Relaxed structures from a DFT study of the etch step (*O)2SiF2 + CHF3(g) → (*O)SiF3 + *OCHF2 (CHF3 breaking the Si-O back bond) on α-quartz SiO2(0001) with 9.7 geminal silanols per nm²

They can include metastable forms, forms that only their symmetry keeps from distorting, and reference structures, such as a clean host or a free molecule. Many lattices were held, and may come from another functional. Learned potentials proposed many of the starting structures, and made any amorphous part.

A slab (1 C, 5 F, 27 H, 82 O and 35 Si atoms), relaxed in r2SCAN+rVV10 with the first 56 atoms held:
150
Lattice="12.8783 0 0 -6.4392 11.153 0 0 0 25" pbc="T T F"
O 4.898 0.035 6
H 0.004 0.703 6.009
O 0.299 1.628 6
H 8.283 2.296 6.009
O 8.578 3.221 6
H 3.683 3.89 6.009
O 3.978 4.815 6
H -0.916 5.483 6.009
O -0.621 6.408 6
H 7.363 7.076 6.009
O 7.658 8.001 6
H 2.764 8.669 6.009
O 3.058 9.595 6
H -1.836 10.263 6.009
H 6.634 0.006 6.192
H 2.035 1.599 6.192
H 10.314 3.192 6.192
H 5.714 4.786 6.192
H 1.115 6.379 6.192
H -3.484 7.972 6.192
H 4.794 9.565 6.192
O 7.541 0.274 6.441
O 2.942 1.867 6.441
O -1.658 3.46 6.441
O 6.621 5.053 6.441
O 2.022 6.647 6.441
O -2.578 8.24 6.441
O 5.701 9.833 6.441
Si 4.106 0.968 7.098
Si -0.493 2.562 7.098
Si 7.786 4.155 7.098
Si 3.187 5.748 7.098
Si -1.413 7.341 7.098
Si 6.866 8.935 7.098
Si 2.267 10.528 7.098
O 9.677 0.513 7.697
O 5.077 2.107 7.697
O 0.478 3.7 7.697
O 8.757 5.293 7.697
O 4.157 6.887 7.697
O -0.442 8.48 7.697
O -5.042 10.073 7.697
O -0.869 1.538 8.291
O 7.41 3.131 8.291
O 2.81 4.724 8.291
O -1.789 6.317 8.291
O 6.49 7.911 8.291
O 1.891 9.504 8.291
O -2.709 11.097 8.291
Si 10.744 0.739 8.89
Si 6.144 2.333 8.89
Si 1.545 3.926 8.89
Si -3.054 5.519 8.89
Si 5.225 7.113 8.89
Si 0.625 8.706 8.89
Si -3.974 10.299 8.89
O -3.474 8.875 9.448
O 4.817 10.463 9.43
O 6.551 0.899 9.507
O 10.322 4.102 9.473
O 5.702 5.69 9.458
O 1.091 7.288 9.482
O 2.032 2.539 9.585
O 10.077 1.574 10.1
O 5.489 3.173 10.101
O 0.837 4.777 10.077
O 9.163 6.362 10.102
O 4.498 7.933 10.071
O -0.079 9.53 10.094
O -4.625 11.135 10.107
Si 4.451 9.442 10.623
Si 10.072 3.077 10.7
Si 5.451 4.672 10.684
Si 0.818 6.263 10.7
Si -3.728 7.868 10.682
Si -0.154 11.014 10.719
Si 1.777 1.455 10.773
O 2.984 9.751 11.199
O 7.682 8.12 11.32
O 0.31 1.62 11.43
O 8.624 3.33 11.369
O 3.995 4.853 11.36
O -0.597 6.505 11.444
O 4.861 0.023 11.474
O 7.412 0.118 11.844
O -1.643 3.304 11.798
O 6.618 4.974 11.76
O 1.991 6.494 11.786
O -2.594 8.141 11.795
O 5.534 9.619 11.801
O 2.889 1.6 11.957
Si 7.925 4.321 12.441
Si 6.863 8.958 12.408
Si 2.331 10.622 12.394
Si -0.414 2.559 12.534
Si 3.28 5.804 12.452
Si -1.316 7.481 12.525
Si 4.22 0.974 12.617
O 9.759 0.624 12.907
O 8.993 5.416 12.944
O 4.349 6.893 12.95
O -5.066 10.191 12.941
O 5.273 2.139 13.015
O 0.703 3.587 13.082
O -0.253 8.582 13.054
O 7.436 3.518 13.747
O 6.48 8.134 13.733
O 2.059 9.656 13.655
O -0.969 1.731 13.802
O 2.823 4.98 13.761
O -1.81 6.719 13.854
O 3.957 0.164 14.029
Si 6.256 2.547 14.243
Si 0.829 8.806 14.246
C -5.409 10.643 14.167
F 1.409 0.786 14.262
Si 10.564 0.968 14.275
Si 1.588 4.113 14.327
Si -3.002 5.707 14.292
Si 5.245 7.232 14.261
H 6.421 10.563 14.449
O 7.145 1.319 14.831
O -2.125 4.446 14.828
O 1.501 7.479 14.871
O 6.003 5.996 14.964
H 10.308 3.605 15.089
H 1.033 6.636 15.079
F -4.679 9.943 15.107
H 4.26 9.917 15.113
O 4.572 10.841 15.133
H 8.768 1.844 15.225
O 9.731 2.029 15.184
O 2.423 3.021 15.2
H -0.367 4.833 15.158
H 5.627 5.121 15.188
H 6.784 0.526 15.259
H 4.394 3.223 15.344
O 5.356 3.381 15.323
O 0.596 5.016 15.259
H 7.965 6.298 15.305
H 3.36 7.839 15.264
O 4.3 8.105 15.266
O 8.928 6.336 15.428
O 0.206 9.76 15.416
Si -2.554 11.099 15.614
H 1.978 2.338 15.712
H -0.395 9.353 16.049
F -2.407 9.59 16.033
F 5.111 0.666 16.311
F 2.717 0.624 16.43

A slab (1 C, 5 F, 27 H, 82 O and 35 Si atoms), relaxed in r2SCAN+rVV10 with the first 56 atoms held:
150
Lattice="12.8783 0 0 -6.4392 11.153 0 0 0 25" pbc="T T F"
O 4.898 0.035 6
H 0.004 0.703 6.009
O 0.299 1.628 6
H 8.283 2.296 6.009
O 8.578 3.221 6
H 3.683 3.89 6.009
O 3.978 4.815 6
H -0.916 5.483 6.009
O -0.621 6.408 6
H 7.363 7.076 6.009
O 7.658 8.001 6
H 2.764 8.669 6.009
O 3.058 9.595 6
H -1.836 10.263 6.009
H 6.634 0.006 6.192
H 2.035 1.599 6.192
H 10.314 3.192 6.192
H 5.714 4.786 6.192
H 1.115 6.379 6.192
H -3.484 7.972 6.192
H 4.794 9.565 6.192
O 7.541 0.274 6.441
O 2.942 1.867 6.441
O -1.658 3.46 6.441
O 6.621 5.053 6.441
O 2.022 6.647 6.441
O -2.578 8.24 6.441
O 5.701 9.833 6.441
Si 4.106 0.968 7.098
Si -0.493 2.562 7.098
Si 7.786 4.155 7.098
Si 3.187 5.748 7.098
Si -1.413 7.341 7.098
Si 6.866 8.935 7.098
Si 2.267 10.528 7.098
O 9.677 0.513 7.697
O 5.077 2.107 7.697
O 0.478 3.7 7.697
O 8.757 5.293 7.697
O 4.157 6.887 7.697
O -0.442 8.48 7.697
O -5.042 10.073 7.697
O -0.869 1.538 8.291
O 7.41 3.131 8.291
O 2.81 4.724 8.291
O -1.789 6.317 8.291
O 6.49 7.911 8.291
O 1.891 9.504 8.291
O -2.709 11.097 8.291
Si 10.744 0.739 8.89
Si 6.144 2.333 8.89
Si 1.545 3.926 8.89
Si -3.054 5.519 8.89
Si 5.225 7.113 8.89
Si 0.625 8.706 8.89
Si -3.974 10.299 8.89
O -3.433 8.876 9.415
O 4.829 10.47 9.446
O 6.55 0.906 9.524
O 10.315 4.1 9.473
O 5.697 5.691 9.459
O 1.101 7.294 9.488
O 2.017 2.535 9.59
O 10.069 1.572 10.097
O 5.479 3.185 10.097
O 0.843 4.785 10.079
O 9.161 6.36 10.097
O 4.5 7.933 10.072
O -0.092 9.53 10.085
O -4.63 11.123 10.109
Si -3.726 7.876 10.643
Si 4.441 9.442 10.627
Si 10.059 3.073 10.697
Si 5.447 4.682 10.693
Si 0.819 6.271 10.706
Si -0.173 11.007 10.723
Si 1.755 1.445 10.772
O 7.661 8.165 11.196
O 2.965 9.758 11.171
O 0.28 1.593 11.42
O 8.612 3.319 11.37
O 4.016 4.9 11.407
O -0.604 6.527 11.432
O 4.829 0.018 11.454
O -1.657 3.297 11.796
O 6.624 4.985 11.758
O 1.982 6.501 11.804
O -2.633 8.136 11.796
O 5.498 9.586 11.84
O 7.377 0.085 11.868
O 2.856 1.591 11.964
Si 7.918 4.312 12.443
Si 6.866 8.913 12.356
Si 2.301 10.577 12.396
Si -0.437 2.535 12.528
Si 3.255 5.817 12.506
Si -1.335 7.497 12.514
Si 4.191 0.956 12.609
O 9.715 0.587 12.922
O -5.081 10.137 12.941
O 5.251 2.113 13.008
O 8.99 5.396 12.953
O -0.308 8.63 13.036
O 0.689 3.547 13.076
O 4.275 6.922 13.078
O 6.576 7.956 13.607
O 2.056 9.561 13.621
O 7.404 3.509 13.741
O 11.869 1.708 13.791
O 2.784 4.944 13.772
O -1.811 6.715 13.839
O 3.921 0.142 14.015
C -5.488 10.581 14.15
Si 6.232 2.527 14.234
Si 0.79 8.772 14.236
F 1.336 0.719 14.275
Si 10.511 0.979 14.278
Si 1.563 4.06 14.336
Si -2.994 5.703 14.288
Si 5.32 7.188 14.278
H 6.323 10.514 14.364
O 7.125 1.313 14.837
O -2.124 4.439 14.828
O 1.312 7.413 14.881
O 6.006 5.943 15.034
H 10.292 3.602 15.078
H 0.838 6.575 15.063
F -4.831 9.871 15.129
H 4.193 9.946 15.066
H 6.791 0.476 15.209
H 8.728 1.876 15.218
O 9.689 2.071 15.158
O 2.422 2.955 15.174
H -0.415 4.716 15.169
H 5.627 5.051 15.195
O 4.457 10.873 15.2
H 4.36 3.202 15.319
O 5.323 3.361 15.309
O 0.549 4.898 15.296
H 7.977 6.252 15.313
O 4.548 8.17 15.335
O 8.937 6.33 15.43
O 0.217 9.801 15.381
Si -2.565 11.055 15.596
H 1.981 2.276 15.696
F -2.441 9.538 15.974
H -0.263 9.397 16.111
H 4.848 8.134 16.248
F 5.084 0.625 16.313
F 2.686 0.547 16.41

A slab (1 C, 5 F, 27 H, 82 O and 35 Si atoms), relaxed in r2SCAN+rVV10 with the first 56 atoms held:
150
Lattice="12.8783 0 0 -6.4392 11.153 0 0 0 25" pbc="T T F"
O 4.898 0.035 6
H 0.004 0.703 6.009
O 0.299 1.628 6
H 8.283 2.296 6.009
O 8.578 3.222 6
H 3.683 3.89 6.009
O 3.978 4.815 6
H -0.916 5.483 6.009
O -0.621 6.408 6
H 7.363 7.076 6.009
O 7.658 8.001 6
H 2.764 8.669 6.009
O 3.058 9.595 6
H -1.836 10.263 6.009
H 6.634 0.006 6.192
H 2.035 1.599 6.192
H 10.314 3.192 6.192
H 5.714 4.786 6.192
H 1.115 6.379 6.192
H -3.484 7.972 6.192
H 4.794 9.565 6.192
O 7.541 0.274 6.441
O 2.942 1.867 6.441
O -1.658 3.46 6.441
O 6.621 5.054 6.441
O 2.022 6.647 6.441
O -2.578 8.24 6.441
O 5.701 9.833 6.441
Si 4.106 0.968 7.098
Si -0.493 2.562 7.098
Si 7.786 4.155 7.098
Si 3.186 5.748 7.098
Si -1.413 7.342 7.098
Si 6.866 8.935 7.098
Si 2.267 10.528 7.098
O 9.677 0.514 7.697
O 5.077 2.107 7.697
O 0.478 3.7 7.697
O 8.757 5.293 7.697
O 4.157 6.887 7.697
O -0.442 8.48 7.697
O -5.042 10.073 7.697
O -0.869 1.538 8.291
O 7.41 3.131 8.291
O 2.81 4.724 8.291
O -1.789 6.317 8.291
O 6.49 7.911 8.291
O 1.891 9.504 8.291
O -2.709 11.097 8.291
Si 10.744 0.739 8.89
Si 6.144 2.333 8.89
Si 1.545 3.926 8.89
Si -3.054 5.519 8.89
Si 5.224 7.113 8.89
Si 0.625 8.706 8.89
Si -3.974 10.299 8.89
O 6.666 0.919 9.477
O 2.018 2.498 9.467
O 10.273 4.101 9.495
O 5.696 5.686 9.474
O 1.084 7.291 9.517
O -3.468 8.897 9.489
O 4.834 10.492 9.501
O 10.025 1.568 10.074
O 5.471 3.147 10.105
O 0.848 4.743 10.086
O 9.158 6.411 10.106
O 4.547 7.947 10.091
O -0.102 9.536 10.065
O -4.655 11.127 10.102
Si 1.685 1.476 10.669
Si 9.965 3.056 10.69
Si 5.405 4.652 10.681
Si 0.806 6.229 10.706
Si 4.513 9.443 10.692
Si -0.144 11.03 10.652
Si -3.692 7.909 10.75
O 4.806 0.164 11.207
O 3.017 9.705 11.247
O 0.204 1.659 11.276
O 8.498 3.271 11.331
O 3.921 4.805 11.292
O -0.63 6.394 11.411
O 7.844 8.334 11.553
O 2.784 1.736 11.84
O -1.786 3.275 11.824
O 6.519 4.905 11.824
O 1.939 6.418 11.839
O -2.486 8.122 11.808
O 5.593 9.604 11.885
O 0.895 11.145 11.885
Si 4.097 1.006 12.385
Si -0.504 2.531 12.446
Si 2.289 10.535 12.424
Si 7.814 4.196 12.475
Si 3.217 5.671 12.464
Si -1.294 7.336 12.548
Si 6.855 8.962 12.671
O 9.66 0.593 12.919
O 0.585 3.585 12.986
O 8.905 5.252 13.003
O 4.268 6.736 13.012
O 5.19 1.97 13.064
O -0.159 8.344 13.116
O -2.871 11.111 13.539
O 11.933 1.613 13.69
O 7.343 3.32 13.749
O 2.813 4.729 13.714
O 6.461 7.804 13.707
O 2.056 9.562 13.695
O -5.414 10.096 13.684
O -1.829 6.506 13.815
H -0.943 10.477 13.821
Si 10.642 0.788 14.198
Si 1.543 3.895 14.248
Si 6.175 2.362 14.298
Si -3.028 5.529 14.304
Si 5.202 7.011 14.309
Si 0.928 8.583 14.297
C -1.933 10.501 14.281
F -2.308 9.234 14.557
O -2.162 4.256 14.838
O 1.667 7.242 14.814
O 4.806 10.556 14.755
O 7.063 1.147 14.927
O 2.258 2.627 14.967
O 5.924 5.742 14.997
H 4.355 9.74 15.042
H 10.298 3.426 15.146
H 1.19 6.418 15.072
H -0.309 4.671 15.219
H 8.878 1.553 15.301
O 9.846 1.692 15.3
O 0.66 4.81 15.281
H 5.496 4.915 15.285
H 3.352 7.635 15.302
O 4.294 7.9 15.333
Si -5.501 10.27 15.285
H 6.665 0.423 15.431
H 1.707 1.954 15.392
H 4.298 2.911 15.375
O 5.247 3.127 15.402
H 7.992 6.161 15.37
F 4.628 0.008 15.488
O 8.956 6.199 15.465
O 0.32 9.419 15.561
F 0.549 0.601 15.698
F -4.089 10.152 15.961
H -0.37 9.013 16.095
F 6.551 9.214 16.096
